Relaxed structures from a DFT study of these cases:
- SiCl4 adsorbed on Si(110), with one H on each top Si atom
- the reaction Si-H* + SiCl4 → Si-Cl* + SiHCl3 on Si(110), with one H on each top Si atom
- the reaction Si-H* + SiCl4 → Si-SiCl3* + HCl on Si(110), with one H on each top Si atom

They can include metastable forms and reference structures, such as a clean host or a free molecule. Learned potentials proposed many of the starting structures, and made any amorphous part.

A slab (Cl4H24Si61), relaxed in r2SCAN+rVV10 with the first 24 atoms held:
89
Lattice="11.531 0 0 0 10.8715 0 0 0 27.5" pbc="T T F"
H 0 0.874 6
H 3.844 0.874 6
H 7.687 0.874 6
H 1.922 3.203 6
H 5.766 3.203 6
H 9.609 3.203 6
H 0 6.31 6
H 3.844 6.31 6
H 7.687 6.31 6
H 1.922 8.639 6
H 5.766 8.639 6
H 9.609 8.639 6
Si 0 0 7.214
Si 3.844 0 7.214
Si 7.687 0 7.214
Si 1.922 4.077 7.214
Si 5.766 4.077 7.214
Si 9.609 4.077 7.214
Si 0 5.436 7.214
Si 3.844 5.436 7.214
Si 7.687 5.436 7.214
Si 1.922 9.513 7.214
Si 5.766 9.513 7.214
Si 9.609 9.513 7.214
Si 0 1.359 9.129
Si 3.843 1.36 9.128
Si 7.688 1.36 9.129
Si 1.921 2.718 9.128
Si 5.766 2.718 9.13
Si 9.61 2.718 9.128
Si 0 6.795 9.13
Si 3.843 6.795 9.128
Si 7.688 6.795 9.128
Si 1.922 8.154 9.129
Si 5.765 8.152 9.125
Si 9.609 8.154 9.129
Si 0 0.001 11.048
Si 3.844 0.002 11.048
Si 7.687 0.002 11.048
Si 1.922 4.075 11.049
Si 9.609 4.075 11.049
Si 0 5.435 11.049
Si 3.843 5.434 11.046
Si 7.688 5.434 11.046
Si 1.922 9.515 11.048
Si 5.765 9.516 11.038
Si 9.609 9.515 11.048
Si 5.765 4.075 11.052
Si 0 1.358 12.97
Si 3.846 1.357 12.973
Si 7.685 1.356 12.974
Si 1.923 2.716 12.969
Si 5.765 2.721 12.978
Si 9.608 2.716 12.97
Si 0 6.795 12.968
Si 3.843 6.797 12.961
Si 7.687 6.796 12.962
Si 1.921 8.155 12.967
Si 5.765 8.155 12.951
Si 9.609 8.155 12.967
Si 1.923 4.087 14.877
Si 5.765 4.098 14.888
Si 9.607 4.088 14.878
Si 0 5.428 14.879
Si 3.839 5.437 14.876
Si 7.691 5.437 14.877
Si 1.921 9.518 14.882
Si 5.765 9.51 14.865
Si 9.61 9.518 14.881
Si 0 10.862 14.88
Si 3.846 10.856 14.883
Si 7.685 10.856 14.884
H 5.765 8.594 16.044
H 0 0.864 16.094
H 3.852 0.864 16.093
H 7.678 0.863 16.094
H 1.926 3.216 16.092
H 5.765 3.228 16.104
H 9.604 3.216 16.093
H 0 6.301 16.092
H 3.824 6.321 16.081
H 7.706 6.321 16.082
H 1.916 8.64 16.092
H 9.616 8.639 16.091
Cl 5.753 6.57 18.587
Cl 7.446 9.41 18.585
Cl 4.136 9.453 18.604
Si 5.783 8.476 19.261
Cl 5.794 8.473 21.283

A slab (Cl4H24Si61), relaxed in r2SCAN+rVV10 with the first 24 atoms held:
89
Lattice="11.531 0 0 0 10.8715 0 0 0 27.5" pbc="T T F"
H 0 0.874 6
H 3.844 0.874 6
H 7.687 0.874 6
H 1.922 3.203 6
H 5.766 3.203 6
H 9.609 3.203 6
H 0 6.31 6
H 3.844 6.31 6
H 7.687 6.31 6
H 1.922 8.639 6
H 5.766 8.639 6
H 9.609 8.639 6
Si 0 0 7.214
Si 3.844 0 7.214
Si 7.687 0 7.214
Si 1.922 4.077 7.214
Si 5.766 4.077 7.214
Si 9.609 4.077 7.214
Si 0 5.436 7.214
Si 3.844 5.436 7.214
Si 7.687 5.436 7.214
Si 1.922 9.513 7.214
Si 5.766 9.513 7.214
Si 9.609 9.513 7.214
Si 0 1.358 9.129
Si 3.843 1.359 9.129
Si 7.687 1.359 9.13
Si 1.922 2.717 9.129
Si 5.765 2.718 9.128
Si 9.609 2.717 9.128
Si 0 6.796 9.129
Si 3.844 6.796 9.129
Si 7.688 6.796 9.127
Si 1.922 8.154 9.129
Si 5.765 8.155 9.129
Si 9.609 8.154 9.129
Si -0.001 0 11.049
Si 3.844 0.001 11.049
Si 1.922 4.076 11.049
Si 5.765 4.077 11.046
Si 9.61 4.076 11.046
Si 0 5.436 11.047
Si 3.844 5.436 11.047
Si 7.687 5.434 11.043
Si 1.922 9.514 11.048
Si 5.766 9.513 11.05
Si 9.608 9.513 11.049
Si 7.687 0.002 11.051
Si 0 1.359 12.969
Si 3.843 1.359 12.969
Si 7.687 1.361 12.972
Si 1.922 2.718 12.969
Si 5.764 2.721 12.969
Si 9.61 2.72 12.967
Si 0 6.796 12.966
Si 3.843 6.795 12.966
Si 7.688 6.789 12.963
Si 1.922 8.155 12.966
Si 5.767 8.152 12.969
Si 9.607 8.153 12.969
Si 1.922 4.087 14.879
Si 5.76 4.087 14.881
Si 9.615 4.086 14.878
Si 0.002 5.432 14.878
Si 3.841 5.433 14.879
Si 7.688 5.421 14.873
Si 1.921 9.52 14.878
Si 5.767 9.519 14.88
Si 9.607 9.52 14.88
Si -0.001 10.862 14.88
Si 3.844 10.862 14.879
Si 7.687 10.866 14.884
H 3.843 0.863 16.093
H 7.686 0.869 16.098
H 11.529 0.864 16.093
H 1.921 3.215 16.094
H 5.749 3.203 16.085
H 9.627 3.201 16.082
H 0.005 6.309 16.089
H 3.835 6.312 16.088
H 7.69 6.322 16.063
H 1.922 8.645 16.091
H 5.768 8.643 16.093
H 9.606 8.644 16.093
Cl 7.711 3.694 18.544
Cl 5.997 6.514 18.63
Cl 9.309 6.58 18.661
Si 7.666 5.576 19.283
Cl 7.648 5.505 21.303

A slab (Cl4H24Si61), relaxed in r2SCAN+rVV10 with the first 24 atoms held:
89
Lattice="11.531 0 0 0 10.8715 0 0 0 27.5" pbc="T T F"
H 0 0.874 6
H 3.844 0.874 6
H 7.687 0.874 6
H 1.922 3.203 6
H 5.766 3.203 6
H 9.609 3.203 6
H 0 6.31 6
H 3.844 6.31 6
H 7.687 6.31 6
H 1.922 8.639 6
H 5.766 8.639 6
H 9.609 8.639 6
Si 0 0 7.214
Si 3.844 0 7.214
Si 7.687 0 7.214
Si 1.922 4.077 7.214
Si 5.766 4.077 7.214
Si 9.609 4.077 7.214
Si 0 5.436 7.214
Si 3.844 5.436 7.214
Si 7.687 5.436 7.214
Si 1.922 9.513 7.214
Si 5.766 9.513 7.214
Si 9.609 9.513 7.214
Si 0 1.361 9.125
Si 3.844 1.359 9.129
Si 7.687 1.359 9.129
Si 1.922 2.718 9.129
Si 5.766 2.718 9.129
Si 9.609 2.718 9.129
Si 0 6.795 9.129
Si 3.844 6.795 9.129
Si 7.687 6.795 9.129
Si 1.922 8.153 9.128
Si 5.766 8.154 9.129
Si 9.609 8.153 9.128
Si 3.844 0 11.048
Si 7.687 0 11.048
Si 1.922 4.078 11.049
Si 5.765 4.078 11.049
Si 9.609 4.078 11.049
Si 0 5.437 11.049
Si 3.844 5.437 11.049
Si 7.687 5.437 11.049
Si 1.922 9.512 11.046
Si 5.765 9.512 11.049
Si 9.609 9.512 11.046
Si 0 10.87 11.039
Si 0 1.355 12.956
Si 3.844 1.359 12.968
Si 7.687 1.359 12.968
Si 1.921 2.716 12.967
Si 5.765 2.718 12.969
Si 9.61 2.716 12.967
Si 0 6.797 12.969
Si 3.842 6.796 12.97
Si 7.688 6.796 12.97
Si 1.921 8.157 12.968
Si 5.765 8.154 12.971
Si 9.609 8.157 12.968
Si 1.92 4.081 14.879
Si 5.765 4.086 14.879
Si 9.61 4.081 14.879
Si 0 5.426 14.877
Si 3.841 5.426 14.88
Si 7.689 5.426 14.88
Si 1.922 9.523 14.881
Si 5.766 9.522 14.882
Si 9.609 9.524 14.881
Si 0 10.866 14.869
Si 3.844 10.865 14.881
Si 7.687 10.866 14.881
H 0 0.901 16.054
H 3.846 0.872 16.092
H 7.684 0.873 16.091
H 1.919 3.207 16.093
H 5.765 3.212 16.092
H 9.612 3.207 16.093
H 0 6.301 16.09
H 3.839 6.299 16.094
H 7.692 6.299 16.094
H 1.925 8.64 16.086
H 5.766 8.649 16.095
H 9.606 8.64 16.086
Cl 1.652 0.134 18.596
Cl 9.871 0.138 18.588
Cl 11.524 8.152 18.588
Si 11.524 10.057 19.264
Cl 11.52 10.059 21.285

A slab (Cl4H24Si61), relaxed in r2SCAN+rVV10 with the first 24 atoms held:
89
Lattice="11.531 0 0 0 10.8715 0 0 0 27.5" pbc="T T F"
H 0 0.874 6
H 3.844 0.874 6
H 7.687 0.874 6
H 1.922 3.203 6
H 5.766 3.203 6
H 9.609 3.203 6
H 0 6.31 6
H 3.844 6.31 6
H 7.687 6.31 6
H 1.922 8.639 6
H 5.766 8.639 6
H 9.609 8.639 6
Si 0 0 7.214
Si 3.844 0 7.214
Si 7.687 0 7.214
Si 1.922 4.077 7.214
Si 5.766 4.077 7.214
Si 9.609 4.077 7.214
Si 0 5.436 7.214
Si 3.844 5.436 7.214
Si 7.687 5.436 7.214
Si 1.922 9.513 7.214
Si 5.766 9.513 7.214
Si 9.609 9.513 7.214
Si 0 1.359 9.129
Si 3.843 1.359 9.129
Si 7.688 1.359 9.129
Si 1.922 2.718 9.129
Si 5.766 2.717 9.126
Si 9.609 2.718 9.129
Si 0 6.795 9.129
Si 3.843 6.796 9.128
Si 7.688 6.796 9.128
Si 1.922 8.154 9.129
Si 5.766 8.154 9.129
Si 9.609 8.154 9.129
Si 0 -0.001 11.049
Si 3.844 0 11.049
Si 7.687 0 11.049
Si 1.921 4.078 11.048
Si 5.765 4.079 11.04
Si 9.61 4.077 11.048
Si 0 5.437 11.049
Si 3.843 5.437 11.046
Si 7.688 5.436 11.046
Si 1.922 9.512 11.049
Si 5.766 9.512 11.049
Si 9.609 9.512 11.05
Si 0 1.358 12.969
Si 3.844 1.362 12.966
Si 7.686 1.362 12.967
Si 1.921 2.719 12.968
Si 5.765 2.723 12.957
Si 9.61 2.719 12.968
Si 0 6.795 12.97
Si 3.844 6.791 12.968
Si 7.687 6.791 12.969
Si 1.923 8.153 12.969
Si 5.766 8.152 12.969
Si 9.608 8.153 12.97
Si 1.921 4.084 14.881
Si 5.765 4.083 14.871
Si 9.61 4.084 14.881
Si 0 5.427 14.881
Si 3.843 5.427 14.882
Si 7.688 5.426 14.882
Si 1.924 9.522 14.879
Si 5.766 9.523 14.877
Si 9.607 9.522 14.88
Si 0 10.862 14.88
Si 3.844 10.867 14.877
Si 7.686 10.867 14.879
H 0.001 0.865 16.093
H 3.845 0.869 16.092
H 7.685 0.87 16.093
H 1.918 3.205 16.091
H 5.765 3.178 16.059
H 9.613 3.206 16.092
H 0 6.302 16.094
H 3.84 6.311 16.086
H 7.692 6.31 16.086
H 1.928 8.649 16.094
H 9.603 8.649 16.095
H 5.765 8.65 16.09
Cl 4.102 4.013 18.607
Cl 7.413 3.987 18.609
Cl 5.779 6.854 18.603
Si 5.765 4.95 19.28
Cl 5.763 4.944 21.302

A slab (Cl4H24Si61), relaxed in r2SCAN+rVV10 with the first 24 atoms held:
89
Lattice="11.531 0 0 0 10.8715 0 0 0 27.5" pbc="T T F"
H 0 0.874 6
H 3.844 0.874 6
H 7.687 0.874 6
H 1.922 3.203 6
H 5.766 3.203 6
H 9.609 3.203 6
H 0 6.31 6
H 3.844 6.31 6
H 7.687 6.31 6
H 1.922 8.639 6
H 5.766 8.639 6
H 9.609 8.639 6
Si 0 0 7.214
Si 3.844 0 7.214
Si 7.687 0 7.214
Si 1.922 4.077 7.214
Si 5.766 4.077 7.214
Si 9.609 4.077 7.214
Si 0 5.436 7.214
Si 3.844 5.436 7.214
Si 7.687 5.436 7.214
Si 1.922 9.513 7.214
Si 5.766 9.513 7.214
Si 9.609 9.513 7.214
Si 0 1.358 9.129
Si 3.843 1.359 9.129
Si 7.688 1.359 9.129
Si 1.921 2.717 9.127
Si 5.766 2.718 9.129
Si 9.609 2.717 9.127
Si 0 6.795 9.13
Si 3.844 6.796 9.127
Si 7.688 6.796 9.129
Si 1.921 8.154 9.129
Si 5.766 8.154 9.128
Si 9.609 8.154 9.13
Si 0 0 11.05
Si 3.842 -0.001 11.047
Si 1.921 4.078 11.043
Si 5.766 4.078 11.048
Si 9.61 4.078 11.044
Si 3.843 5.436 11.043
Si 7.688 5.437 11.048
Si 5.765 9.514 11.047
Si 7.688 10.87 11.049
Si 0 5.437 11.051
Si 1.92 9.511 11.051
Si 9.61 9.512 11.051
Si 0.002 1.361 12.969
Si 3.843 1.36 12.965
Si 7.687 1.359 12.967
Si 1.923 2.722 12.962
Si 5.765 2.719 12.969
Si 9.609 2.718 12.961
Si -0.001 6.788 12.979
Si 3.843 6.794 12.962
Si 7.687 6.796 12.968
Si 1.92 8.152 12.973
Si 5.765 8.154 12.966
Si 9.611 8.153 12.973
Si 1.926 4.084 14.876
Si 5.763 4.085 14.88
Si 9.601 4.08 14.873
Si 3.845 5.432 14.873
Si 7.684 5.428 14.877
Si 11.528 5.416 14.894
Si 1.923 9.524 14.883
Si 5.766 9.521 14.876
Si 9.612 9.525 14.882
Si 0.003 10.87 14.883
Si 3.846 10.865 14.875
Si 7.688 10.864 14.879
H 0.005 0.875 16.095
H 3.853 0.872 16.084
H 7.684 0.867 16.092
H 1.942 3.181 16.065
H 5.76 3.214 16.096
H 9.573 3.187 16.07
H 3.854 6.325 16.071
H 7.689 6.3 16.092
H 11.527 6.291 16.107
H 5.764 8.649 16.09
H 1.924 8.651 16.098
H 9.612 8.652 16.096
Cl 11.311 3.336 18.497
Cl 2.462 5.253 18.626
Cl 2.775 1.964 18.771
Si 1.624 3.54 19.303
Cl 1.476 3.614 21.318

A slab (Cl4H24Si61), relaxed in r2SCAN+rVV10 with the first 24 atoms held:
89
Lattice="11.531 0 0 0 10.8715 0 0 0 27.5" pbc="T T F"
H 0 0.874 6
H 3.844 0.874 6
H 7.687 0.874 6
H 1.922 3.203 6
H 5.766 3.203 6
H 9.609 3.203 6
H 0 6.31 6
H 3.844 6.31 6
H 7.687 6.31 6
H 1.922 8.639 6
H 5.766 8.639 6
H 9.609 8.639 6
Si 0 0 7.214
Si 3.844 0 7.214
Si 7.687 0 7.214
Si 1.922 4.077 7.214
Si 5.766 4.077 7.214
Si 9.609 4.077 7.214
Si 0 5.436 7.214
Si 3.844 5.436 7.214
Si 7.687 5.436 7.214
Si 1.922 9.513 7.214
Si 5.766 9.513 7.214
Si 9.609 9.513 7.214
Si 0 1.359 9.128
Si 3.844 1.359 9.129
Si 7.687 1.359 9.129
Si 1.922 2.717 9.127
Si 5.766 2.718 9.129
Si 9.609 2.717 9.129
Si 0 6.796 9.129
Si 3.844 6.796 9.127
Si 7.687 6.795 9.128
Si 1.922 8.154 9.129
Si 5.766 8.154 9.129
Si 9.609 8.154 9.129
Si 0 -0.001 11.047
Si 3.845 0.002 11.05
Si 1.921 4.077 11.043
Si 5.765 4.077 11.049
Si 9.609 4.077 11.048
Si 0 5.436 11.048
Si 3.844 5.435 11.043
Si 7.687 5.435 11.046
Si 1.923 9.513 11.048
Si 5.765 9.513 11.049
Si 9.609 9.514 11.048
Si 7.686 0.001 11.05
Si 0 1.359 12.966
Si 3.845 1.362 12.971
Si 7.686 1.36 12.971
Si 1.921 2.719 12.961
Si 5.766 2.724 12.975
Si 9.609 2.717 12.968
Si 0 6.795 12.968
Si 3.843 6.79 12.963
Si 7.687 6.795 12.963
Si 1.923 8.153 12.967
Si 5.763 8.152 12.968
Si 9.609 8.155 12.967
Si 1.917 4.081 14.873
Si 5.769 4.092 14.89
Si 9.611 4.086 14.878
Si 0.001 5.429 14.879
Si 3.839 5.424 14.875
Si 7.693 5.433 14.875
Si 1.922 9.52 14.877
Si 5.763 9.518 14.881
Si 9.609 9.521 14.878
Si 0 10.863 14.877
Si 3.843 10.864 14.881
Si 7.685 10.861 14.881
H 0.001 0.865 16.091
H 3.842 0.866 16.096
H 7.685 0.862 16.095
H 1.904 3.19 16.071
H 5.776 3.214 16.099
H 9.608 3.214 16.092
H 0.004 6.301 16.094
H 3.827 6.324 16.067
H 7.713 6.32 16.077
H 1.92 8.644 16.089
H 5.76 8.642 16.093
H 9.611 8.647 16.092
Cl 5.841 6.37 18.525
Cl 3.596 3.952 18.564
Cl 2.625 7.103 18.785
Si 4.066 5.779 19.295
Cl 4.205 5.682 21.31

A slab (Cl3H23Si61), relaxed in r2SCAN+rVV10 with the first 24 atoms held:
87
Lattice="11.531 0 0 0 10.8715 0 0 0 27.5" pbc="T T F"
H 0 0.874 6
H 3.844 0.874 6
H 7.687 0.874 6
H 1.922 3.203 6
H 5.766 3.203 6
H 9.609 3.203 6
H 0 6.31 6
H 3.844 6.31 6
H 7.687 6.31 6
H 1.922 8.639 6
H 5.766 8.639 6
H 9.609 8.639 6
Si 0 0 7.214
Si 3.844 0 7.214
Si 7.687 0 7.214
Si 1.922 4.077 7.214
Si 5.766 4.077 7.214
Si 9.609 4.077 7.214
Si 0 5.436 7.214
Si 3.844 5.436 7.214
Si 7.687 5.436 7.214
Si 1.922 9.513 7.214
Si 5.766 9.513 7.214
Si 9.609 9.513 7.214
Si 0 1.361 9.127
Si 3.847 1.356 9.127
Si 7.684 1.356 9.127
Si 1.925 2.718 9.129
Si 5.766 2.718 9.127
Si 9.605 2.718 9.129
Si 0 6.798 9.124
Si 3.847 6.798 9.127
Si 7.684 6.798 9.127
Si 1.923 8.151 9.123
Si 9.608 8.151 9.123
Si 5.765 8.16 9.151
Si 1.924 4.09 11.041
Si 5.765 4.081 11.043
Si 9.606 4.09 11.041
Si 0 5.442 11.041
Si 3.85 5.448 11.049
Si 7.68 5.447 11.049
Si 1.922 9.505 11.041
Si 9.609 9.505 11.041
Si 0 10.863 11.037
Si 3.843 10.861 11.041
Si 7.687 10.861 11.041
Si 5.765 9.502 11.105
Si 0 1.361 12.943
Si 3.833 1.368 12.936
Si 7.697 1.368 12.936
Si 1.913 2.723 12.948
Si 5.765 2.709 12.949
Si 9.617 2.723 12.949
Si 0 6.79 12.966
Si 3.841 6.788 12.988
Si 7.69 6.788 12.988
Si 1.92 8.15 12.963
Si 9.61 8.15 12.963
Si 5.765 8.148 13.07
Si 0 0.008 14.855
Si 3.809 0.038 14.862
Si 7.722 0.039 14.862
Si 1.91 4.063 14.873
Si 5.765 4.052 14.869
Si 9.62 4.063 14.873
Si 0 5.42 14.876
Si 3.839 5.386 14.87
Si 7.691 5.386 14.87
Si 1.912 9.529 14.86
Si 9.619 9.529 14.86
Si 5.765 9.607 14.969
H 3.749 0.943 16.046
H 7.781 0.943 16.046
H 0 0.878 16.07
H 1.901 3.182 16.079
H 5.765 3.168 16.075
H 9.63 3.182 16.079
H 0 6.291 16.09
H 3.843 6.252 16.082
H 7.688 6.252 16.082
H 1.89 8.659 16.072
H 9.638 8.66 16.072
Si 5.765 9.119 17.281
Cl 7.41 8.15 18.018
Cl 4.117 8.153 18.017
Cl 5.768 0.098 18.177
